Relaxed structures from a DFT study of one Ar atom in hydrogenated amorphous silicon carbonitride (SiCN:H) with 39% H (modelled as Si36N22C28H54)

They can include metastable forms, forms that only their symmetry keeps from distorting, and reference structures, such as a clean host or a free molecule. Many lattices were held, and may come from another functional. Learned potentials proposed many of the starting structures, and made any amorphous part.

A cell of the film with one added Ar (1 Ar, 28 C, 54 H, 22 N and 36 Si atoms), relaxed in r2SCAN+rVV10:
141
Lattice="11.2505 -0.0813 -0.3651 -0.0861 11.3931 0.3412 -0.3669 0.3356 11.7494" pbc="T T T"
Si 7.013 0.376 -0.082
H 9.135 2.813 0.063
C 9.411 3.875 0.082
Si 10.93 8.022 0.131
H 3.543 0.791 0.234
H 6 1.401 0.29
H 0.126 5.868 0.299
Si 3.974 6.309 0.346
Si 2.489 8.668 0.361
Si 5.392 8.985 0.378
H 9.224 9.584 0.45
N 9.434 8.624 0.699
Ar 0.56 1.661 0.942
Si 8.115 7.498 0.937
N 0.955 9.256 0.874
N 2.584 7.088 1.04
H 9.505 4.181 1.124
N -0.05 6.462 1.11
N 3.882 9.411 1.172
H 6 5.167 1.284
C 5.141 5.692 1.72
C 6.575 8.336 1.654
H 8.815 11.148 1.719
C 7.735 11.292 1.85
H 9.622 6.202 2.049
Si 1.316 6.678 2.148
H 7.723 0.765 2.178
H 4.562 4.942 2.278
N 8.691 6.556 2.29
Si 0.889 9.53 2.567
H 9.291 9.336 2.802
Si 7.07 9.788 2.772
H -0.113 10.581 2.81
Si 5.708 7.087 2.859
Si 3.91 9.304 2.946
H 10.979 4.572 3.016
N 0.509 7.939 3.124
H 2.074 1.076 3.256
N 2.109 5.668 3.27
H 4.144 2.973 3.382
N 2.367 9.908 3.396
H 5.246 11.351 3.387
H 9.676 1.026 3.543
H 9.358 4.193 3.581
N 4.185 7.66 3.602
C 5.402 10.277 3.573
H 1.754 4.796 3.661
C 8.604 9.21 3.659
C 10.419 4.18 3.867
Si 8.558 7.344 3.862
H 10.703 3.135 4.005
N 6.876 6.974 4.165
C 1.867 0.896 4.316
H 5.283 2.039 4.384
C 4.422 2.722 4.414
Si 3.036 6.602 4.439
C 9.34 0.631 4.508
H 0.859 1.283 4.505
H 8.285 0.906 4.641
H 6.047 4.897 4.59
H 5.433 10.149 4.665
Si 0.294 7.977 4.836
Si 1.776 10.492 4.937
Si 9.503 10.169 4.952
H 6.492 6.939 5.104
C 9.996 6.967 5.126
H 9.905 1.142 5.299
Si 2.975 1.974 5.298
Si 4.957 4.263 5.343
C 0.066 9.813 5.333
Si 10.498 5.186 5.437
N 1.884 7.484 5.405
N 1.892 3.279 5.542
N 3.628 5.406 5.57
H 0.971 2.931 5.799
H 8.258 4.531 6.134
Si 2.296 4.631 6.492
C 9.255 4.469 6.593
H 7.886 9.271 6.571
C 8.967 9.485 6.619
C 2.412 10 6.621
N 0.734 5.272 6.722
H 5.007 10.714 6.732
H 6.393 2.955 6.778
H 9.473 3.405 6.779
N 3.53 1.364 6.864
Si 9.87 7.836 6.851
C 5.568 3.653 7.01
Si 2.095 8.101 6.999
H 6.76 6.039 7.074
Si 0.607 10.004 7.153
Si 3.708 11.01 7.411
H 0.659 5.964 7.472
H 8.898 0.576 7.575
H 4.237 7.476 7.648
C 0.405 8.239 7.815
Si 4.203 2.69 7.853
H 6.367 8.38 7.957
C 3.007 4.149 8.146
Si 6.332 5.004 8.072
Si 9.288 10.566 8.104
N 9.002 7.028 8.162
C 3.295 7.439 8.216
Si 9.226 5.284 8.262
H 6.385 11.175 8.452
H 2.125 3.803 8.712
H 0.319 0.252 8.834
C -0.091 10.689 8.751
N 6.023 8.59 8.895
H 6.028 1.772 9.026
H 10.514 4.993 8.969
H 7.966 3.433 9.115
C 7.794 4.521 9.132
Si 3.576 5.702 9.077
N 3.792 10.464 9.058
N 5.312 5.829 9.202
C 4.973 1.863 9.311
Si 0.427 8.975 9.532
Si 6.597 10.14 9.493
Si 3.48 8.764 9.567
C 8.409 9.793 9.553
Si 8.838 7.939 9.68
Si 5.905 7.263 10.023
H 4.946 2.563 10.158
N 10.507 8.143 10.192
Si 4.228 11.625 10.287
N 1.949 8.954 10.38
H 8.923 10.275 10.391
H 2.467 1.707 10.468
H 7.635 1.367 10.759
C 2.967 5.413 10.834
Si 7.688 5.094 10.906
H 1.869 5.406 10.879
C 7.608 7.006 10.9
C 2.865 0.819 10.98
H 3.294 4.381 11.036
C 4.495 7.955 11.001
C 5.707 10.724 11.08
H 10.019 4.295 11.346
H 1.952 11.51 11.428
H 6.43 4.595 11.522

A cell of the film with one added Ar (1 Ar, 28 C, 54 H, 22 N and 36 Si atoms), relaxed in r2SCAN+rVV10:
141
Lattice="11.2505 -0.0813 -0.3651 -0.0861 11.3931 0.3412 -0.3669 0.3356 11.7494" pbc="T T T"
Si 7.041 0.356 -0.095
H 9.267 2.793 0.005
C 9.535 3.858 0.02
Si 10.964 8.013 0.117
H 3.555 0.787 0.216
H 6.02 1.363 0.305
H 0.158 5.856 0.295
Si 3.996 6.303 0.332
Si 2.521 8.664 0.345
Si 5.424 8.97 0.363
H 9.249 9.563 0.426
N 9.465 8.608 0.683
Si 8.15 7.476 0.922
N 0.987 9.251 0.857
N 2.613 7.088 1.028
H 9.659 4.163 1.059
N -0.015 6.457 1.101
H 6.039 5.203 1.221
N 3.916 9.403 1.158
C 6.608 8.313 1.635
C 5.174 5.686 1.69
H 8.862 11.075 1.656
C 7.789 11.244 1.81
H 9.664 6.191 2.033
H 7.818 0.708 2.148
Si 1.351 6.678 2.137
H 4.63 4.901 2.234
N 8.73 6.537 2.275
Si 0.926 9.534 2.549
Ar 7.284 3.159 2.619
Si 7.109 9.763 2.747
Si 5.738 7.072 2.841
H 9.329 9.313 2.79
H -0.067 10.6 2.781
Si 3.946 9.299 2.933
H 11.104 4.545 3.028
N 0.545 7.943 3.109
H 2.013 1.107 3.264
N 2.15 5.666 3.256
H 4.17 2.952 3.382
N 2.405 9.914 3.383
H 5.296 11.342 3.359
H 9.674 1.021 3.537
H 9.45 4.257 3.527
C 5.445 10.268 3.55
H 1.797 4.795 3.648
N 4.22 7.654 3.59
C 8.638 9.189 3.644
Si 8.592 7.325 3.847
C 10.493 4.184 3.855
H 10.71 3.124 4.003
N 6.91 6.948 4.144
C 1.861 0.894 4.327
H 5.285 2.018 4.407
C 4.432 2.71 4.42
Si 3.069 6.597 4.43
C 9.344 0.614 4.499
H 8.284 0.869 4.63
H 0.855 1.253 4.575
H 6.052 4.901 4.595
H 5.481 10.146 4.642
Si 0.325 7.974 4.821
Si 9.53 10.155 4.937
Si 1.804 10.487 4.924
H 6.525 6.921 5.083
C 10.031 6.959 5.111
H 9.897 1.13 5.294
Si 2.981 1.97 5.299
Si 4.971 4.255 5.344
C 0.094 9.806 5.318
Si 10.539 5.182 5.427
N 1.914 7.48 5.39
N 1.905 3.279 5.545
N 3.648 5.402 5.569
H 0.981 2.938 5.799
H 8.284 4.537 6.092
Si 2.32 4.629 6.493
C 9.277 4.461 6.559
H 7.915 9.256 6.557
C 8.996 9.473 6.605
C 2.44 9.992 6.607
H 9.483 3.395 6.741
N 0.762 5.276 6.73
H 5.032 10.719 6.716
H 6.414 2.942 6.766
Si 9.902 7.826 6.836
N 3.543 1.357 6.861
C 5.591 3.639 7.005
Si 2.126 8.093 6.986
H 6.777 6.028 7.07
Si 0.635 9.996 7.139
Si 3.733 11.004 7.399
H 0.686 5.97 7.479
H 8.923 0.562 7.563
H 4.268 7.46 7.634
Si 4.225 2.679 7.848
C 0.436 8.232 7.8
H 6.406 8.355 7.951
C 3.033 4.139 8.142
Si 6.357 4.987 8.068
N 9.034 7.015 8.145
Si 9.315 10.552 8.09
Si 9.254 5.269 8.232
C 3.326 7.426 8.202
H 6.412 11.153 8.434
H 2.151 3.793 8.706
C -0.063 10.681 8.736
H 10.545 4.972 8.929
N 6.056 8.567 8.885
H 6.051 1.754 9.014
N 3.822 10.451 9.044
H 8.001 3.416 9.087
C 7.829 4.503 9.11
Si 3.602 5.691 9.07
N 5.338 5.806 9.204
H 0.259 11.638 9.159
C 4.997 1.849 9.304
Si 0.459 8.967 9.518
C 8.437 9.777 9.539
Si 6.624 10.122 9.479
Si 3.514 8.751 9.552
Si 8.872 7.923 9.665
Si 5.938 7.24 10.017
H 4.976 2.547 10.152
N 10.541 8.132 10.177
Si 4.251 11.611 10.277
H 2.486 1.693 10.441
N 1.982 8.945 10.365
H 8.951 10.261 10.376
H 7.642 1.374 10.743
C 2.98 5.408 10.823
Si 7.764 5.069 10.888
H 1.881 5.411 10.865
C 7.648 6.982 10.886
C 2.879 0.808 10.963
H 3.299 4.375 11.028
C 4.525 7.942 10.987
C 5.733 10.709 11.063
H 10.128 4.289 11.254
H 1.966 11.5 11.411
H 6.528 4.551 11.534

A cell of the film (28 C, 54 H, 22 N and 36 Si atoms), relaxed in r2SCAN+rVV10:
140
Lattice="11.2074 -0.1609 0 -0.1613 11.5685 -0.4409 -0.002 -0.445 11.0987" pbc="T T T"
C 0.993 7.956 -0.181
C 5.537 8.335 -0.245
Si 3.722 2.13 -0.009
H 0.082 8.5 0.108
N 3.325 3.815 0.237
N 8.12 6.809 0.198
N 6.532 10.946 0.254
C 5.619 2.376 0.355
Si 4.647 6.843 0.417
Si 7.445 5.252 0.557
H 6.261 0.286 0.742
N 5.696 5.446 0.71
H 1.521 7.629 0.709
H 10.061 10.595 0.702
N 9.053 10.545 0.821
Si 2.854 11.014 0.855
H 8.547 7.292 0.985
Si 5.792 9.634 1.017
Si 4.865 3.979 1.085
H 5.892 1.8 1.25
N 3.19 1.179 1.337
H 0.633 11.247 1.43
N 4.286 10.219 1.677
H 3.019 8.072 1.765
H 0.358 2.18 1.911
C 3.677 7.222 1.943
C 1.417 10.722 1.985
N 7.055 9.088 2.051
H 1.126 9.667 2.075
C 8.083 4.648 2.207
H 9.178 4.597 2.245
H 3.063 6.346 2.179
H 7.703 3.636 2.412
Si 8.557 9.865 2.373
H 0.549 4.717 2.55
H 6.894 8.239 2.589
H 10.445 10.984 2.619
H 9.514 8.766 2.692
C 4.267 3.608 2.787
H 4.286 7.467 2.811
Si 3.483 1.911 2.946
H 3.545 4.393 3.041
H 7.738 5.296 3.023
H 5.752 1.231 3.33
Si 4.471 10.713 3.348
Si 0.463 2.509 3.36
N 0.494 4.23 3.439
H 5.049 3.637 3.547
C 4.8 0.951 3.801
H 1.291 7.205 3.764
H 5.796 7.436 3.869
N 8.483 10.839 3.921
H 9.418 2.136 4.008
C 1.999 1.732 4.108
Si 1.762 -0.185 4.178
N 10.304 1.689 4.247
H 3.877 6.095 4.162
N 5.822 10.072 4.308
N 2.983 10.507 4.264
Si 10.229 -0.045 4.363
H 7.183 1.902 4.689
C 1.349 6.812 4.79
N 0.238 11.13 4.845
H 5.164 4.689 4.938
Si 0.564 5.104 4.926
H 9.433 5.731 4.966
Si 5.749 8.449 4.96
Si 7.13 11.072 5.027
Si 3.167 6.778 5.241
H 8.201 8.197 5.314
H 0.783 7.513 5.418
Si 5.015 1.271 5.618
C 6.873 1.355 5.59
C 10.058 5.125 5.633
H 9.591 4.138 5.73
C 4.048 8.369 5.786
Si 2.234 2.529 5.858
C 7.336 7.947 5.945
Si 3.418 10.164 5.896
N 1.565 4.145 5.969
H 7.324 4.558 6.045
H 7.282 6.853 6.038
C 4.047 2.642 6.446
Si 4.898 4.373 6.358
H 9.541 1.902 6.568
H 10.05 5.599 6.622
N 4.696 -0.097 6.725
H 0.197 2.157 6.898
C 6.729 4.149 6.874
C 3.693 5.798 6.853
C 7.308 10.65 6.92
Si 0.757 -0.134 6.996
C 1.151 1.667 7.142
Si 7.248 2.343 7.124
C 2.078 10.415 7.166
H 1.635 9.427 7.321
Si 2.079 5.008 7.393
Si 4.206 7.497 7.412
H 10.154 9.713 7.436
C 8.998 1.868 7.52
H 1.109 6.114 7.642
Si 7.204 8.859 7.571
C 10.349 10.775 7.649
H 6.993 4.741 7.757
Si 5.87 -0.174 8.019
N 5.687 8.124 8.044
Si 8.852 0.118 8.228
Si 4.468 2.273 8.278
H 9.539 2.476 8.255
C 6.167 1.595 8.464
H 0.714 8.776 8.739
H 10.79 10.775 8.662
Si 1.599 2.255 8.835
N 2.05 3.954 8.785
N 3.28 8.114 8.793
Si 2.972 11.019 8.777
N 4.666 3.854 8.954
C 4.787 10.586 8.988
H 6.959 6.231 9.165
H 9.139 8.581 9.238
H 5.585 4.095 9.312
C 8.063 8.809 9.332
C 3.152 1.315 9.354
H 7.98 4.063 9.37
Si 4.819 8.776 9.38
H 3.297 6.611 9.663
Si 1.845 8.606 9.679
H 0.481 2.054 9.802
Si 3.314 4.319 9.914
C 8.386 0.445 10.065
Si 6.999 1.861 10.135
Si 7.224 7.313 10.149
H 5.168 -0.362 10.3
C 7.921 3.533 10.33
N 2.387 10.167 10.289
N 3.454 5.907 10.388
H 0.667 6.614 10.376
H 9.295 0.911 10.489
Si 8.019 10.376 10.532
H 8.976 3.302 10.56

A cell of the film with one added Ar (1 Ar, 28 C, 54 H, 22 N and 36 Si atoms), relaxed in r2SCAN+rVV10:
141
Lattice="11.2074 -0.1609 0 -0.1613 11.5685 -0.4409 -0.002 -0.445 11.0987" pbc="T T T"
C 0.986 8.002 -0.198
C 5.537 8.332 -0.247
Si 3.726 2.128 -0.011
H 0.102 8.573 0.122
N 3.328 3.812 0.235
N 8.119 6.801 0.198
Ar -0.015 4.856 0.267
N 6.537 10.943 0.251
C 5.619 2.371 0.356
Si 4.639 6.844 0.414
Si 7.435 5.247 0.557
H 6.265 0.283 0.739
N 5.687 5.448 0.708
H 1.505 7.606 0.668
H 10.065 10.6 0.702
N 9.057 10.543 0.819
Si 2.86 11.019 0.852
H 8.551 7.282 0.983
Si 5.795 9.631 1.013
Si 4.864 3.977 1.086
H 5.892 1.794 1.249
N 3.189 1.183 1.337
H 0.637 11.246 1.426
H 3.002 8.073 1.748
N 4.291 10.221 1.672
H 0.355 2.193 1.927
C 3.662 7.227 1.936
N 7.058 9.083 2.046
C 1.422 10.723 1.98
H 1.134 9.667 2.072
C 8.044 4.641 2.22
H 3.047 6.35 2.17
H 9.136 4.59 2.296
H 7.657 3.629 2.414
Si 8.561 9.859 2.369
H 0.5 4.727 2.598
H 6.899 8.231 2.579
H 10.45 10.978 2.617
H 9.518 8.758 2.685
C 4.263 3.61 2.787
H 4.262 7.478 2.808
Si 3.483 1.913 2.946
H 3.537 4.395 3.034
H 7.67 5.288 3.024
H 5.754 1.235 3.325
Si 4.476 10.714 3.343
Si 0.46 2.51 3.377
N 0.481 4.228 3.478
H 5.041 3.644 3.551
C 4.803 0.952 3.797
H 1.275 7.197 3.781
H 5.793 7.433 3.862
N 8.488 10.828 3.918
H 9.417 2.123 4.021
C 2.002 1.731 4.111
Si 1.767 -0.187 4.175
H 3.863 6.093 4.158
N 10.303 1.676 4.258
N 5.826 10.07 4.303
N 2.99 10.506 4.259
Si 10.234 -0.057 4.363
H 7.191 1.899 4.685
C 1.342 6.811 4.81
N 0.245 11.12 4.842
H 5.17 4.697 4.934
Si 0.558 5.103 4.96
H 9.427 5.723 5.01
Si 5.751 8.446 4.954
Si 7.136 11.067 5.022
Si 3.164 6.777 5.244
H 8.204 8.192 5.308
H 0.782 7.517 5.438
Si 5.022 1.271 5.614
C 6.881 1.352 5.585
C 10.058 5.126 5.68
H 9.596 4.138 5.786
C 4.051 8.367 5.783
Si 2.242 2.527 5.859
C 7.338 7.943 5.939
Si 3.425 10.163 5.89
N 1.572 4.141 5.983
H 7.329 4.551 6.034
H 7.283 6.85 6.033
C 4.056 2.643 6.443
Si 4.905 4.375 6.353
H 9.552 1.902 6.571
N 4.703 -0.098 6.719
H 10.052 5.609 6.664
H 0.207 2.152 6.897
C 6.737 4.147 6.866
C 3.7 5.797 6.855
C 7.316 10.647 6.915
Si 0.764 -0.14 6.992
C 1.161 1.66 7.136
Si 7.256 2.341 7.12
C 2.088 10.416 7.161
H 1.648 9.426 7.315
Si 2.09 5.004 7.401
Si 4.211 7.497 7.41
H 10.16 9.711 7.439
C 9.005 1.867 7.521
Si 7.209 8.855 7.567
C 10.355 10.774 7.648
H 7.005 4.743 7.745
H 1.12 6.109 7.659
Si 5.878 -0.176 8.012
N 5.693 8.121 8.041
Si 8.859 0.117 8.226
Si 4.477 2.275 8.274
H 9.542 2.476 8.259
C 6.173 1.592 8.457
H 0.724 8.8 8.729
H 10.797 10.778 8.66
Si 1.613 2.243 8.827
N 2.062 3.942 8.784
N 3.285 8.118 8.789
Si 2.987 11.024 8.769
N 4.678 3.855 8.955
C 4.799 10.585 8.982
H 6.961 6.228 9.163
H 9.143 8.576 9.238
C 3.167 1.315 9.348
H 5.597 4.096 9.31
C 8.067 8.805 9.33
H 7.958 4.065 9.366
Si 4.826 8.776 9.377
H 3.283 6.611 9.663
Si 1.854 8.63 9.669
H 0.494 2.023 9.787
Si 3.323 4.315 9.912
C 8.388 0.444 10.063
Si 6.993 1.857 10.131
Si 7.226 7.309 10.148
H 5.179 -0.362 10.293
C 7.899 3.531 10.324
H 0.61 6.709 10.318
N 2.401 10.182 10.282
N 3.444 5.906 10.386
H 9.294 0.912 10.488
H 8.948 3.288 10.543
Si 8.023 10.374 10.529

A cell of the film with one added Ar (1 Ar, 28 C, 54 H, 22 N and 36 Si atoms), relaxed in r2SCAN+rVV10:
141
Lattice="11.2074 -0.1609 0 -0.1613 11.5685 -0.4409 -0.002 -0.445 11.0987" pbc="T T T"
C 5.533 8.32 -0.266
C 0.989 7.936 -0.209
Si 3.7 2.117 -0.022
N 8.118 6.808 0.131
H 0.076 8.478 0.08
N 3.308 3.804 0.226
N 6.563 10.914 0.248
C 5.588 2.348 0.34
Si 4.636 6.833 0.401
Si 7.438 5.282 0.597
H 6.28 0.25 0.707
N 5.681 5.435 0.698
H 1.513 7.602 0.681
H 10.084 10.436 0.667
N 9.075 10.449 0.79
Si 2.854 10.996 0.841
H 8.548 7.318 0.899
Si 5.801 9.609 1.003
Si 4.851 3.963 1.072
H 5.83 1.759 1.232
N 3.168 1.164 1.326
H 0.625 11.168 1.418
H 3.007 8.071 1.741
N 4.3 10.213 1.658
C 3.665 7.223 1.924
H 0.255 2.12 1.989
N 7.055 9.051 2.047
C 1.426 10.674 1.973
Ar 8.357 1.896 2.05
H 1.169 9.612 2.079
H 3.051 6.348 2.163
C 8.051 5.009 2.347
H 9.102 4.712 2.421
Si 8.557 9.828 2.36
H 0.486 4.687 2.555
H 6.875 8.218 2.603
H 10.463 11.179 2.58
H 9.54 8.761 2.703
C 4.238 3.6 2.772
H 4.272 7.472 2.792
Si 3.472 1.896 2.934
H 7.45 4.286 2.907
H 7.937 5.97 2.869
H 3.501 4.379 3.004
H 5.753 1.238 3.316
Si 4.481 10.71 3.329
Si 0.44 2.493 3.418
H 5.003 3.644 3.548
N 0.468 4.214 3.453
H 1.303 7.178 3.742
Si 1.601 11.354 3.72
C 4.804 0.949 3.787
H 5.79 7.431 3.846
N 8.5 10.831 3.896
C 1.999 1.708 4.102
H 3.893 6.08 4.144
N 2.997 10.497 4.247
H 9.469 2.224 4.33
N 5.832 10.068 4.29
Si 10.239 -0.023 4.381
N 10.344 1.715 4.428
H 7.186 1.905 4.684
C 1.361 6.798 4.773
N 0.245 11.085 4.83
H 5.19 4.67 4.93
Si 0.566 5.098 4.932
Si 5.752 8.443 4.939
H 9.43 5.71 4.989
Si 7.142 11.064 5.006
Si 3.179 6.763 5.221
H 8.205 8.187 5.29
H 0.801 7.511 5.394
Si 5.023 1.262 5.606
C 6.884 1.349 5.581
C 10.075 5.143 5.671
H 9.615 4.162 5.835
C 4.055 8.357 5.767
Si 2.242 2.509 5.851
C 7.338 7.936 5.918
Si 3.427 10.153 5.88
N 1.575 4.128 5.957
H 7.283 6.843 6.011
H 7.34 4.558 6.063
C 4.055 2.63 6.439
Si 4.911 4.36 6.351
H 9.569 1.917 6.609
H 10.09 5.667 6.633
N 4.704 -0.107 6.713
C 3.704 5.785 6.837
H 0.205 2.132 6.871
C 6.738 4.137 6.88
C 7.314 10.642 6.897
Si 0.764 -0.159 6.979
C 1.156 1.645 7.127
Si 7.254 2.331 7.125
C 2.087 10.397 7.15
H 1.649 9.407 7.302
Si 2.09 4.993 7.377
Si 4.212 7.487 7.393
H 10.158 9.696 7.427
C 9 1.863 7.542
Si 7.207 8.851 7.542
H 1.125 6.105 7.625
C 10.354 10.759 7.634
H 6.997 4.713 7.776
Si 5.877 -0.183 8.007
N 5.688 8.123 8.024
Si 8.856 0.102 8.217
Si 4.47 2.26 8.271
H 9.516 2.462 8.302
C 6.173 1.586 8.463
H 10.795 10.766 8.647
H 0.716 8.765 8.719
Si 1.596 2.239 8.817
N 2.049 3.938 8.768
N 3.282 8.102 8.771
Si 2.975 11.005 8.761
N 4.664 3.841 8.95
C 4.792 10.577 8.978
H 6.922 6.207 9.119
H 9.138 8.534 9.202
C 3.147 1.3 9.339
H 5.58 4.082 9.313
C 8.066 8.781 9.291
Si 4.818 8.768 9.363
H 8.018 4.051 9.474
H 3.296 6.596 9.642
Si 1.846 8.591 9.658
H 0.477 2.044 9.786
Si 3.306 4.305 9.902
C 8.388 0.41 10.052
Si 6.995 1.837 10.147
Si 7.205 7.292 10.092
H 5.166 -0.369 10.29
H 0.664 6.597 10.341
N 2.391 10.149 10.273
C 7.93 3.5 10.423
N 3.445 5.895 10.372
H 9.299 0.88 10.465
Si 8.039 10.329 10.508
H 8.978 3.252 10.665

A cell of the film with one added Ar (1 Ar, 28 C, 54 H, 22 N and 36 Si atoms), relaxed in r2SCAN+rVV10:
141
Lattice="11.2074 -0.1609 0 -0.1613 11.5685 -0.4409 -0.002 -0.445 11.0987" pbc="T T T"
C 1.006 7.982 -0.214
C 5.523 8.34 -0.234
Si 3.706 2.133 0.006
H 0.106 8.539 0.085
N 8.072 6.812 0.227
N 6.518 10.95 0.246
N 3.298 3.816 0.254
C 5.601 2.385 0.372
Si 4.622 6.855 0.432
Si 7.403 5.249 0.575
N 5.658 5.454 0.733
H 1.543 7.657 0.669
H 10.049 10.666 0.727
H 6.267 0.298 0.774
N 9.041 10.591 0.838
Si 2.849 11.012 0.864
H 8.388 7.329 1.042
Si 5.788 9.642 1.023
Si 4.834 3.984 1.106
H 5.871 1.808 1.266
N 3.177 1.177 1.351
H 0.621 11.197 1.444
N 4.287 10.226 1.689
H 2.991 8.088 1.783
H 0.335 2.143 1.954
C 3.652 7.241 1.959
C 1.419 10.697 1.998
Ar 10.567 6.579 2.135
N 7.059 9.11 2.06
H 1.152 9.636 2.096
H 9.054 4.304 2.227
C 7.992 4.569 2.218
H 3.041 6.364 2.199
H 7.425 3.654 2.444
Si 8.546 9.917 2.389
H 0.678 4.665 2.559
H 6.885 8.291 2.638
H 10.451 11.081 2.627
H 9.523 8.865 2.737
C 4.23 3.612 2.805
H 4.263 7.489 2.824
Si 3.474 1.905 2.962
H 3.491 4.386 3.045
H 7.801 5.273 3.038
H 5.753 1.24 3.345
Si 0.469 2.496 3.395
Si 4.474 10.719 3.36
N 0.539 4.21 3.453
H 5.002 3.658 3.575
C 4.801 0.958 3.815
H 1.338 7.233 3.809
Si 1.598 11.368 3.751
H 5.812 7.454 3.875
N 8.478 10.886 3.935
C 2.001 1.712 4.131
H 9.432 2.187 4.093
H 3.908 6.1 4.177
N 10.313 1.726 4.321
N 5.831 10.084 4.321
N 2.988 10.5 4.274
Si 10.229 -0.009 4.392
H 7.183 1.919 4.709
C 1.383 6.809 4.82
Si 0.591 5.102 4.93
H 9.451 5.72 4.943
N 0.232 11.126 4.86
H 5.181 4.681 4.95
Si 5.763 8.462 4.974
Si 7.13 11.094 5.045
Si 3.196 6.776 5.259
H 8.217 8.217 5.331
H 0.816 7.497 5.462
Si 5.014 1.28 5.632
C 6.87 1.374 5.609
C 10.078 5.129 5.621
H 9.614 4.143 5.739
C 4.066 8.373 5.799
Si 2.237 2.526 5.877
Si 3.426 10.166 5.907
N 1.578 4.145 5.986
H 7.301 6.867 6.049
C 7.35 7.962 5.958
H 7.331 4.571 6.074
Si 4.906 4.375 6.371
C 4.048 2.647 6.464
H 9.542 1.924 6.593
H 10.068 5.622 6.6
N 4.699 -0.091 6.734
H 0.196 2.16 6.905
C 6.732 4.159 6.898
C 3.711 5.799 6.87
C 7.312 10.664 6.935
Si 0.756 -0.132 7.01
Si 7.247 2.355 7.146
C 1.148 1.67 7.156
C 2.083 10.422 7.171
H 1.641 9.433 7.322
Si 2.09 5.012 7.404
Si 4.223 7.5 7.423
C 8.997 1.883 7.542
H 10.152 9.723 7.47
Si 7.213 8.872 7.586
H 1.126 6.124 7.651
C 10.35 10.787 7.67
H 6.986 4.751 7.784
Si 5.87 -0.165 8.031
N 5.698 8.134 8.06
Si 8.854 0.134 8.245
Si 4.464 2.282 8.296
H 9.532 2.491 8.282
C 6.162 1.603 8.48
H 0.72 8.797 8.718
H 10.793 10.798 8.683
Si 1.593 2.261 8.847
N 2.046 3.959 8.797
N 3.287 8.122 8.789
Si 2.974 11.03 8.783
N 4.66 3.858 8.983
C 4.785 10.596 8.996
H 6.963 6.237 9.161
H 5.579 4.101 9.337
H 9.138 8.58 9.268
C 3.146 1.322 9.365
H 7.957 4.074 9.381
Si 4.818 8.788 9.388
C 8.063 8.815 9.353
H 3.276 6.615 9.674
Si 1.85 8.623 9.657
H 0.477 2.064 9.817
Si 3.301 4.323 9.932
C 8.379 0.46 10.079
Si 6.986 1.87 10.152
Si 7.204 7.314 10.154
H 5.167 -0.355 10.309
C 7.896 3.547 10.341
N 2.388 10.174 10.291
N 3.433 5.915 10.402
H 0.661 6.639 10.357
H 9.286 0.925 10.509
Si 8.013 10.39 10.541
H 8.951 3.325 10.579
